Relaxed point defects in Ta (Im-3m)

Each is one defect in a periodic cell, named by the atoms that it adds and removes. Nearby atoms may have rearranged, and its site needn't be the most stable one. Unless it was free, the lattice is the bulk crystal's, which may come from another functional.

Sb in place of one Ta atom (SbTa53), relaxed in r2SCAN:
54
Lattice="0 0 -9.9145 0 9.9145 0 9.9145 0 0" pbc="T T T"
Ta 4.957 1.645 -8.27
Ta 1.645 4.957 -8.27
Ta 4.957 4.957 -8.286
Ta 8.27 4.957 -8.27
Ta 4.957 8.27 -8.27
Ta 1.697 1.697 -8.218
Ta 8.218 1.697 -8.218
Ta 1.697 8.218 -8.218
Ta 8.218 8.218 -8.218
Ta 0 0 -6.61
Ta 3.306 0 -6.609
Ta 6.609 0 -6.609
Ta 0 3.306 -6.609
Ta 3.317 3.317 -6.598
Ta 6.598 3.317 -6.598
Ta 0 6.609 -6.609
Ta 3.317 6.598 -6.598
Ta 6.598 6.598 -6.598
Ta 1.645 1.645 -4.957
Ta 4.957 1.628 -4.957
Ta 8.27 1.645 -4.957
Ta 1.628 4.957 -4.957
Ta 4.957 4.957 -4.957
Ta 8.286 4.957 -4.957
Ta 1.645 8.27 -4.957
Ta 4.957 8.286 -4.957
Ta 8.27 8.27 -4.957
Ta 0 0 -3.304
Ta 3.306 0 -3.306
Ta 6.609 0 -3.306
Ta 0 3.306 -3.306
Ta 3.317 3.317 -3.317
Ta 6.598 3.317 -3.317
Ta 0 6.609 -3.306
Ta 3.317 6.598 -3.317
Ta 6.598 6.598 -3.317
Ta 1.697 1.697 -1.697
Ta 8.218 1.697 -1.697
Ta 1.697 8.218 -1.697
Ta 8.218 8.218 -1.697
Ta 4.957 1.645 -1.645
Ta 1.645 4.957 -1.645
Ta 4.957 4.957 -1.628
Ta 8.27 4.957 -1.645
Ta 4.957 8.27 -1.645
Sb 0 0 0
Ta 3.304 0 0
Ta 6.61 0 0
Ta 0 3.304 0
Ta 3.306 3.306 0
Ta 6.609 3.306 0
Ta 0 6.61 0
Ta 3.306 6.609 0
Ta 6.609 6.609 0
